Relaxed structures from a DFT study of Mg on Ir's site at the intrinsic stacking fault on (111) in Ir (Fm-3m)

They can include metastable forms and reference structures, such as a clean host or a free molecule. Learned potentials proposed many of the starting structures, and made any amorphous part.

A guest at one site (Ir131Mg), relaxed in r2SCAN:
132
Lattice="8.1569 -4.7094 0 0 9.4187 0 0 0 24.4309" pbc="T T T"
Ir 5.437 -3.139 2.215
Ir 1.359 -0.785 2.215
Ir 4.081 -0.786 2.217
Ir 6.796 -0.785 2.215
Ir 0 1.57 2.215
Ir 2.719 1.57 2.215
Ir 5.439 1.571 2.215
Ir 1.359 3.927 2.217
Ir 4.08 3.925 2.215
Ir 6.795 3.923 2.217
Ir 0 6.278 2.215
Ir 2.718 6.278 2.215
Ir 6.799 -3.926 4.432
Ir 2.719 -1.568 4.432
Ir 5.441 -1.572 4.442
Ir 1.359 0.785 4.441
Ir 4.077 0.784 4.432
Ir 6.797 0.785 4.434
Ir 0.002 3.139 4.432
Ir 2.717 3.139 4.432
Ir 5.435 3.138 4.442
Ir 1.359 5.498 4.442
Ir 4.078 5.494 4.434
Ir 0 7.851 4.432
Ir 6.787 -2.349 6.646
Ir 4.089 2.361 6.646
Ir 1.359 7.052 6.646
Ir 0.001 0.001 6.664
Ir 2.718 0.001 6.664
Ir 5.435 0.003 6.661
Ir 8.155 -0.004 6.661
Ir 1.359 2.353 6.664
Ir 6.802 2.355 6.661
Ir 2.721 4.706 6.661
Ir 5.44 4.713 6.661
Ir 4.074 7.064 6.661
Ir 5.441 -3.137 8.877
Ir 8.154 -3.138 8.875
Ir 4.063 -0.776 8.885
Ir 6.797 -0.789 8.877
Ir 2.722 1.571 8.875
Ir 5.435 1.573 8.877
Ir 1.359 3.907 8.885
Ir 4.079 3.92 8.877
Ir 6.812 3.933 8.885
Ir 0.004 6.28 8.877
Ir 2.715 6.28 8.877
Ir 1.359 8.631 8.875
Ir 2.73 -1.575 11.089
Ir 5.437 -1.57 11.09
Mg 1.359 0.785 11.118
Ir 4.089 0.778 11.089
Ir 6.797 0.785 11.088
Ir 5.438 3.14 11.09
Ir 8.146 3.134 11.089
Ir 0.001 3.152 11.089
Ir 2.718 3.152 11.089
Ir 1.359 5.494 11.09
Ir 4.078 5.494 11.088
Ir 6.787 5.488 11.089
Ir 8.139 -3.129 13.328
Ir 4.068 -0.779 13.325
Ir 6.801 -0.785 13.333
Ir 2.737 1.58 13.328
Ir 5.436 1.567 13.333
Ir 8.155 1.573 13.333
Ir 1.359 3.912 13.325
Ir 4.075 3.924 13.333
Ir 6.808 3.931 13.325
Ir 2.72 6.282 13.333
Ir 5.44 6.276 13.333
Ir 1.359 8.613 13.328
Ir 2.722 -1.569 15.549
Ir 5.438 -1.57 15.546
Ir 1.359 0.785 15.521
Ir 4.079 0.782 15.549
Ir 6.797 0.785 15.547
Ir 0.003 3.142 15.549
Ir 2.716 3.142 15.549
Ir 5.438 3.139 15.546
Ir 8.154 3.141 15.549
Ir 1.359 5.495 15.546
Ir 4.078 5.494 15.547
Ir 6.797 5.491 15.549
Ir 4.078 -2.354 17.761
Ir 6.797 -2.355 17.764
Ir 0.002 0.001 17.759
Ir 2.717 0.001 17.759
Ir 5.437 0 17.761
Ir 1.359 2.352 17.759
Ir 4.079 2.355 17.764
Ir 6.797 2.355 17.761
Ir 0.001 4.709 17.761
Ir 2.718 4.709 17.761
Ir 5.439 4.709 17.761
Ir 1.359 7.064 17.764
Ir 5.438 -3.139 19.985
Ir 1.359 -0.784 19.987
Ir 4.078 -0.785 19.985
Ir 6.797 -0.785 19.985
Ir 0.001 1.569 19.987
Ir 2.718 1.569 19.987
Ir 5.438 1.57 19.985
Ir 1.359 3.924 19.985
Ir 4.079 3.925 19.985
Ir 6.798 3.925 19.985
Ir 0 6.279 19.985
Ir 2.719 6.279 19.985
Ir 6.797 -3.925 22.206
Ir 2.719 -1.57 22.206
Ir 5.437 -1.569 22.206
Ir 1.359 0.785 22.205
Ir 4.079 0.785 22.206
Ir 6.797 0.785 22.204
Ir 0 3.14 22.206
Ir 2.719 3.14 22.206
Ir 5.439 3.14 22.206
Ir 1.359 5.493 22.206
Ir 4.078 5.494 22.204
Ir 0 7.849 22.206
Ir 4.078 -2.355 24.427
Ir 6.797 -2.355 24.427
Ir 0.001 0.001 24.424
Ir 2.718 0.001 24.424
Ir 5.438 0 24.427
Ir 1.359 2.353 24.424
Ir 4.079 2.355 24.427
Ir 6.797 2.355 24.427
Ir 0 4.709 24.427
Ir 2.719 4.709 24.427
Ir 5.438 4.709 24.427
Ir 1.359 7.064 24.427

A guest at one site (Ir131Mg), relaxed in r2SCAN:
132
Lattice="8.1569 -4.7094 0 0 9.4187 0 0 0 24.4309" pbc="T T T"
Ir 5.438 -3.14 2.215
Ir 1.358 -0.785 2.211
Ir 4.08 -0.785 2.211
Ir 6.801 -0.787 2.222
Ir 0 1.569 2.211
Ir 2.719 1.57 2.219
Ir 5.438 1.569 2.211
Ir 1.36 3.925 2.211
Ir 4.078 3.925 2.211
Ir 6.794 3.923 2.222
Ir 0 6.279 2.215
Ir 2.719 6.283 2.222
Ir 6.801 -3.921 4.437
Ir 5.434 -1.569 4.437
Ir 8.15 -1.566 4.422
Ir 1.361 0.786 4.435
Ir 4.077 0.786 4.435
Ir 6.794 0.788 4.437
Ir 2.719 3.138 4.435
Ir 5.445 3.144 4.422
Ir 1.358 5.49 4.437
Ir 4.08 5.49 4.437
Ir 2.719 7.841 4.422
Ir 0.004 7.85 4.437
Ir 2.719 -0.01 6.645
Ir 1.351 2.36 6.645
Ir 4.087 2.36 6.645
Ir 6.797 -2.352 6.661
Ir 0.011 0.006 6.671
Ir 5.427 0.006 6.671
Ir 8.154 -0.001 6.661
Ir 6.797 2.358 6.661
Ir 2.719 4.697 6.671
Ir 5.44 4.708 6.661
Ir 1.362 7.063 6.661
Ir 4.076 7.063 6.661
Ir 5.438 -3.14 8.873
Ir 1.362 -0.784 8.877
Ir 4.076 -0.784 8.877
Ir 6.797 -0.785 8.877
Ir 0.002 1.572 8.877
Mg 2.719 1.57 8.88
Ir 5.436 1.572 8.877
Ir 1.359 3.922 8.877
Ir 4.079 3.922 8.877
Ir 6.798 3.925 8.877
Ir 0 6.279 8.873
Ir 2.719 6.279 8.877
Ir 6.798 -3.924 11.088
Ir 2.719 -1.558 11.079
Ir 5.437 -1.569 11.088
Ir 1.352 0.781 11.098
Ir 4.086 0.781 11.098
Ir 6.796 0.785 11.088
Ir 0.011 3.133 11.079
Ir 2.719 3.148 11.098
Ir 5.427 3.133 11.079
Ir 1.36 5.493 11.088
Ir 4.078 5.493 11.088
Ir 0.001 7.85 11.088
Ir 5.438 -3.14 13.334
Ir 8.153 -3.138 13.337
Ir 4.079 -0.789 13.337
Ir 6.796 -0.784 13.335
Ir 2.719 1.57 13.31
Ir 5.442 1.572 13.337
Ir 1.356 3.927 13.337
Ir 4.082 3.927 13.337
Ir 6.798 3.925 13.335
Ir 0 6.279 13.334
Ir 2.719 6.278 13.335
Ir 1.359 8.63 13.337
Ir 6.798 -3.923 15.546
Ir 5.437 -1.57 15.546
Ir 1.361 0.786 15.546
Ir 4.077 0.786 15.546
Ir 6.797 0.786 15.546
Ir 2.719 3.138 15.546
Ir 1.359 5.493 15.546
Ir 4.079 5.493 15.546
Ir 0.001 7.849 15.546
Ir 2.719 -1.571 15.552
Ir -0.001 3.14 15.552
Ir 5.439 3.14 15.552
Ir 4.078 -2.353 17.762
Ir 6.799 -2.355 17.762
Ir 0 0 17.761
Ir 2.719 0.001 17.762
Ir 5.438 0 17.761
Ir 1.361 2.354 17.762
Ir 4.077 2.354 17.762
Ir 6.796 2.354 17.762
Ir 0.001 4.708 17.762
Ir 2.719 4.709 17.761
Ir 5.437 4.708 17.762
Ir 1.36 7.065 17.762
Ir 5.438 -3.14 19.985
Ir 1.36 -0.786 19.986
Ir 4.078 -0.786 19.986
Ir 6.796 -0.784 19.987
Ir -0.001 1.57 19.986
Ir 2.719 1.57 19.988
Ir 5.439 1.57 19.986
Ir 1.359 3.925 19.986
Ir 4.079 3.925 19.986
Ir 6.799 3.925 19.987
Ir 0 6.279 19.985
Ir 2.719 6.278 19.987
Ir 6.798 -3.924 22.207
Ir 2.719 -1.57 22.206
Ir 5.438 -1.57 22.207
Ir 1.36 0.785 22.203
Ir 4.078 0.785 22.203
Ir 6.797 0.785 22.207
Ir 0 3.14 22.206
Ir 2.719 3.139 22.203
Ir 5.438 3.14 22.206
Ir 1.36 5.494 22.207
Ir 4.078 5.494 22.207
Ir 0 7.849 22.207
Ir 6.797 -2.354 24.425
Ir -0.001 0 24.426
Ir 2.719 0.001 24.426
Ir 5.438 0 24.426
Ir 8.156 0 24.425
Ir 1.36 2.354 24.426
Ir 4.078 2.354 24.426
Ir 6.798 2.355 24.425
Ir 2.719 4.71 24.426
Ir 5.439 4.71 24.425
Ir 1.36 7.063 24.425
Ir 4.078 7.063 24.425

A guest at one site (Ir131Mg), relaxed in r2SCAN:
132
Lattice="8.1569 -4.7094 0 0 9.4187 0 0 0 24.4309" pbc="T T T"
Ir 4.081 -2.356 0.001
Ir 0 0 -0.002
Ir 4.076 2.353 0.001
Ir 0 4.712 0.001
Ir 5.431 -3.136 2.201
Ir 1.358 -0.784 2.215
Ir 4.076 -0.781 2.217
Ir 6.795 -0.79 2.217
Ir 0 1.568 2.215
Ir 2.726 1.574 2.201
Ir 5.443 1.57 2.217
Ir 1.362 3.92 2.217
Ir 4.081 3.929 2.217
Ir 6.799 3.925 2.215
Ir 0 6.271 2.201
Ir 2.714 6.28 2.217
Ir 6.791 -3.921 4.421
Ir 2.709 -1.564 4.445
Ir 5.435 -1.572 4.436
Ir 1.366 0.789 4.421
Ir 4.077 0.788 4.436
Ir 6.801 0.784 4.436
Ir 0 3.128 4.445
Ir 2.721 3.137 4.436
Ir 5.448 3.145 4.445
Ir 1.356 5.493 4.436
Ir 4.079 5.498 4.436
Ir 0 7.842 4.421
Ir 4.077 -2.354 6.659
Ir 6.796 -2.352 6.659
Mg 0 0 6.65
Ir 2.722 0 6.659
Ir 5.438 0 6.659
Ir 1.361 2.357 6.659
Ir 4.079 2.355 6.659
Ir 6.796 2.352 6.659
Ir 0 4.708 6.659
Ir 2.719 4.709 6.659
Ir 5.435 4.71 6.659
Ir 1.361 7.061 6.659
Ir 5.448 -3.145 8.862
Ir 1.36 -0.785 8.888
Ir 4.077 -0.788 8.873
Ir 6.801 -0.785 8.873
Ir 0 1.57 8.888
Ir 2.709 1.564 8.862
Ir 5.436 1.573 8.873
Ir 1.356 3.925 8.873
Ir 4.08 3.921 8.873
Ir 6.797 3.924 8.888
Ir 0 6.291 8.862
Ir 2.721 6.282 8.873
Ir 6.795 -3.923 11.093
Ir 2.724 -1.573 11.103
Ir 5.442 -1.57 11.085
Ir 1.362 0.786 11.093
Ir 4.076 0.781 11.085
Ir 6.795 0.789 11.085
Ir 0 3.146 11.103
Ir 2.715 3.14 11.085
Ir 5.432 3.136 11.103
Ir 1.362 5.498 11.085
Ir 4.081 5.49 11.085
Ir 0 7.846 11.093
Ir 5.436 -3.138 13.337
Ir 1.362 -0.786 13.335
Ir 4.076 -0.785 13.333
Ir 6.798 -0.787 13.333
Ir 0 1.573 13.335
Ir 2.721 1.571 13.337
Ir 5.439 1.572 13.333
Ir 1.358 3.923 13.333
Ir 4.08 3.924 13.333
Ir 6.795 3.923 13.335
Ir 0 6.277 13.337
Ir 2.718 6.281 13.333
Ir 6.798 -3.925 15.547
Ir 5.439 -1.57 15.547
Ir 1.359 0.784 15.547
Ir 4.078 0.784 15.547
Ir 6.796 0.786 15.547
Ir 2.718 3.14 15.547
Ir 1.36 5.495 15.547
Ir 4.079 5.493 15.547
Ir 0 7.85 15.547
Ir 2.72 -1.57 15.55
Ir 0 3.141 15.55
Ir 5.437 3.139 15.55
Ir 4.078 -2.354 17.764
Ir 6.797 -2.355 17.762
Ir 0 0 17.762
Ir 2.719 0 17.762
Ir 5.438 0 17.761
Ir 1.36 2.354 17.762
Ir 4.079 2.355 17.764
Ir 6.798 2.355 17.762
Ir 0 4.709 17.764
Ir 2.719 4.709 17.761
Ir 5.438 4.71 17.762
Ir 1.359 7.064 17.762
Ir 5.438 -3.14 19.987
Ir 1.359 -0.785 19.983
Ir 4.079 -0.785 19.987
Ir 6.797 -0.785 19.987
Ir 0 1.569 19.983
Ir 2.719 1.57 19.987
Ir 5.438 1.569 19.987
Ir 1.36 3.925 19.987
Ir 4.078 3.925 19.987
Ir 6.798 3.925 19.983
Ir 0 6.279 19.987
Ir 2.719 6.279 19.987
Ir 6.798 -3.925 22.206
Ir 2.719 -1.57 22.206
Ir 5.437 -1.569 22.206
Ir 1.359 0.784 22.206
Ir 4.079 0.786 22.206
Ir 6.797 0.784 22.206
Ir 0 3.14 22.206
Ir 2.72 3.14 22.206
Ir 5.438 3.139 22.206
Ir 1.359 5.493 22.206
Ir 4.077 5.495 22.206
Ir 0 7.85 22.206
Ir 6.798 -2.354 24.421
Ir 2.719 -0.001 24.421
Ir 5.438 0 24.425
Ir 1.359 2.355 24.421
Ir 6.797 2.355 24.421
Ir 2.719 4.709 24.425
Ir 5.438 4.708 24.421
Ir 1.36 7.065 24.421

A guest at one site (Ir131Mg), relaxed in r2SCAN:
132
Lattice="8.1569 -4.7094 0 0 9.4187 0 0 0 24.4309" pbc="T T T"
Ir 0.011 0.006 0.006
Ir 5.427 0.006 0.006
Ir 2.719 4.696 0.006
Ir 5.438 -3.14 2.216
Ir 8.154 -3.139 2.215
Ir 4.08 -0.787 2.215
Ir 6.798 -0.785 2.215
Mg 2.719 1.57 2.217
Ir 5.441 1.57 2.215
Ir 1.358 3.927 2.215
Ir 4.08 3.927 2.215
Ir 6.797 3.924 2.215
Ir 0 6.279 2.216
Ir 2.719 6.279 2.215
Ir 1.358 8.631 2.215
Ir 2.719 -1.557 4.423
Ir 5.44 -1.568 4.434
Ir 1.353 0.781 4.448
Ir 4.085 0.781 4.448
Ir 6.797 0.782 4.434
Ir 0.011 3.133 4.423
Ir 2.719 3.147 4.448
Ir 5.427 3.133 4.423
Ir 8.154 3.141 4.434
Ir 1.362 5.496 4.434
Ir 4.076 5.496 4.434
Ir 6.798 5.491 4.434
Ir 6.801 -2.359 6.657
Ir 4.08 -2.35 6.657
Ir 2.719 0.001 6.658
Ir 5.445 -0.004 6.673
Ir 1.36 2.354 6.658
Ir 4.078 2.354 6.658
Ir 6.794 2.35 6.657
Ir 0.005 4.709 6.657
Ir 2.719 4.717 6.673
Ir 5.432 4.709 6.657
Ir 8.15 4.705 6.673
Ir 1.357 7.069 6.657
Ir 5.438 -3.14 8.874
Ir 1.361 -0.785 8.879
Ir 4.077 -0.785 8.879
Ir 6.795 -0.784 8.868
Ir 0 1.571 8.879
Ir 2.719 1.57 8.869
Ir 5.438 1.571 8.879
Ir 1.359 3.924 8.879
Ir 4.079 3.924 8.879
Ir 6.8 3.926 8.868
Ir 0 6.279 8.874
Ir 2.719 6.277 8.868
Ir 2.719 -1.57 11.087
Ir 5.439 -1.57 11.088
Ir 1.36 0.785 11.088
Ir 4.077 0.785 11.088
Ir 6.798 0.784 11.088
Ir 0 3.139 11.087
Ir 2.719 3.138 11.088
Ir 5.438 3.139 11.087
Ir 8.156 3.139 11.088
Ir 1.359 5.495 11.088
Ir 4.079 5.495 11.088
Ir 6.796 5.494 11.088
Ir 5.438 -3.14 13.331
Ir 1.359 -0.785 13.334
Ir 4.079 -0.785 13.334
Ir 6.797 -0.784 13.335
Ir -0.001 1.569 13.334
Ir 2.719 1.57 13.332
Ir 5.439 1.569 13.334
Ir 1.36 3.925 13.334
Ir 4.078 3.925 13.334
Ir 6.798 3.925 13.335
Ir 0 6.279 13.331
Ir 2.719 6.278 13.335
Ir 6.797 -3.925 15.549
Ir 5.439 -1.57 15.549
Ir 8.156 -1.569 15.547
Ir 1.361 0.786 15.544
Ir 4.077 0.786 15.544
Ir 6.798 0.784 15.549
Ir 2.719 3.138 15.544
Ir 5.439 3.14 15.547
Ir 1.36 5.495 15.549
Ir 4.078 5.495 15.549
Ir -0.001 7.849 15.549
Ir 2.719 7.848 15.547
Ir 6.797 -2.354 17.761
Ir 0 0 17.763
Ir 2.719 0 17.761
Ir 5.438 0 17.763
Ir 8.156 0 17.761
Ir 1.36 2.354 17.761
Ir 4.078 2.354 17.761
Ir 6.798 2.355 17.761
Ir 2.719 4.709 17.763
Ir 5.439 4.709 17.761
Ir 1.36 7.063 17.761
Ir 4.078 7.063 17.761
Ir 5.438 -3.14 19.985
Ir 1.359 -0.785 19.981
Ir 4.079 -0.785 19.981
Ir 6.8 -0.786 19.993
Ir 0 1.569 19.981
Ir 2.719 1.57 19.991
Ir 5.438 1.569 19.981
Ir 1.36 3.925 19.981
Ir 4.078 3.925 19.981
Ir 6.795 3.923 19.993
Ir 0 6.279 19.985
Ir 2.719 6.282 19.993
Ir 6.801 -3.92 22.207
Ir 5.432 -1.569 22.207
Ir 8.15 -1.566 22.192
Ir 1.361 0.786 22.207
Ir 4.077 0.786 22.207
Ir 6.794 0.789 22.207
Ir 2.719 3.138 22.207
Ir 5.445 3.144 22.192
Ir 1.358 5.489 22.207
Ir 4.08 5.489 22.207
Ir 2.719 7.841 22.192
Ir 0.006 7.85 22.207
Ir 6.798 -2.352 24.426
Ir 2.719 -0.007 24.414
Ir 8.155 -0.002 24.426
Ir 1.354 2.358 24.414
Ir 4.084 2.358 24.414
Ir 6.797 2.358 24.426
Ir 5.44 4.707 24.426
Ir 1.363 7.063 24.426
Ir 4.075 7.063 24.426

A guest at one site (Ir131Mg), relaxed in r2SCAN:
132
Lattice="8.1569 -4.7094 0 0 9.4187 0 0 0 24.4309" pbc="T T T"
Ir 5.449 -3.146 2.204
Ir 1.364 -0.788 2.228
Ir 4.077 -0.789 2.215
Ir 6.801 -0.784 2.215
Ir 0 1.575 2.228
Ir 2.708 1.563 2.204
Ir 5.435 1.573 2.215
Ir 1.356 3.925 2.215
Ir 4.079 3.921 2.215
Ir 6.793 3.922 2.228
Ir 0 6.292 2.204
Ir 2.722 6.282 2.215
Ir 6.798 -3.925 4.435
Ir 2.727 -1.574 4.449
Ir 5.443 -1.571 4.433
Ir 1.359 0.784 4.435
Ir 4.075 0.781 4.433
Ir 6.795 0.79 4.433
Ir 0 3.149 4.449
Ir 2.714 3.139 4.433
Ir 5.43 3.135 4.449
Ir 1.361 5.499 4.433
Ir 4.082 5.49 4.433
Ir 0 7.85 4.435
Ir 4.075 -2.353 6.652
Ir 6.797 -2.355 6.664
Ir 0 0 6.655
Ir 2.719 0 6.664
Ir 5.438 0 6.66
Ir 1.36 2.355 6.664
Ir 4.082 2.357 6.652
Ir 6.798 2.354 6.664
Ir 0 4.705 6.652
Ir 2.719 4.709 6.66
Ir 5.438 4.71 6.664
Ir 1.359 7.064 6.664
Ir 5.437 -3.139 8.873
Ir 1.359 -0.785 8.874
Ir 4.079 -0.786 8.874
Ir 6.798 -0.784 8.874
Ir 0 1.569 8.874
Ir 2.72 1.57 8.873
Ir 5.437 1.57 8.874
Ir 1.359 3.926 8.874
Ir 4.078 3.924 8.874
Ir 6.798 3.925 8.874
Ir 0 6.278 8.873
Ir 2.72 6.279 8.874
Ir 6.798 -3.925 11.09
Ir 2.718 -1.569 11.087
Ir 5.438 -1.57 11.087
Ir 1.359 0.785 11.09
Ir 4.078 0.785 11.087
Ir 6.797 0.785 11.087
Ir 0 3.138 11.087
Ir 2.719 3.14 11.087
Ir 5.439 3.14 11.087
Ir 1.36 5.494 11.087
Ir 4.078 5.494 11.087
Ir 0 7.85 11.09
Ir 5.439 -3.14 13.334
Ir 1.359 -0.785 13.331
Ir 4.078 -0.785 13.334
Ir 6.797 -0.785 13.334
Ir 0 1.569 13.331
Ir 2.718 1.569 13.334
Ir 5.438 1.57 13.334
Ir 1.36 3.924 13.334
Ir 4.078 3.925 13.334
Ir 6.798 3.925 13.331
Ir 0 6.28 13.334
Ir 2.719 6.279 13.334
Ir 6.798 -3.925 15.547
Ir 2.72 -1.57 15.549
Ir 5.437 -1.57 15.547
Ir 1.359 0.785 15.547
Ir 4.079 0.786 15.547
Ir 6.798 0.784 15.547
Ir 0 3.141 15.549
Ir 2.72 3.14 15.547
Ir 5.437 3.139 15.549
Ir 1.359 5.493 15.547
Ir 4.078 5.495 15.547
Ir 0 7.85 15.547
Ir 4.082 -2.357 17.769
Ir 6.798 -2.354 17.757
Ir 0 0 17.767
Ir 2.719 0 17.757
Ir 5.438 0 17.762
Ir 1.359 2.355 17.757
Ir 4.075 2.353 17.769
Ir 6.797 2.355 17.757
Ir 0 4.714 17.769
Ir 2.719 4.709 17.762
Ir 5.438 4.709 17.757
Ir 1.36 7.064 17.757
Ir 5.43 -3.135 19.972
Ir 1.359 -0.784 19.986
Ir 4.075 -0.781 19.988
Ir 6.795 -0.79 19.988
Ir 0 1.569 19.986
Ir 2.727 1.574 19.972
Ir 5.443 1.571 19.988
Ir 1.361 3.919 19.988
Ir 4.082 3.929 19.988
Ir 6.798 3.925 19.986
Ir 0 6.27 19.972
Ir 2.714 6.28 19.988
Ir 6.793 -3.922 22.193
Ir 2.708 -1.563 22.218
Ir 5.435 -1.573 22.207
Ir 1.364 0.788 22.193
Ir 4.077 0.789 22.207
Ir 6.801 0.784 22.207
Ir 0 3.127 22.218
Ir 2.722 3.137 22.207
Ir 5.449 3.146 22.218
Ir 1.356 5.493 22.207
Ir 4.079 5.498 22.207
Ir 0 7.843 22.193
Ir 4.078 -2.355 24.426
Ir 6.796 -2.352 24.426
Mg 0 0 24.426
Ir 2.722 0 24.426
Ir 5.438 0 24.426
Ir 1.361 2.357 24.426
Ir 4.078 2.355 24.426
Ir 6.796 2.352 24.426
Ir 0 4.709 24.426
Ir 2.719 4.709 24.426
Ir 5.435 4.709 24.426
Ir 1.361 7.062 24.426
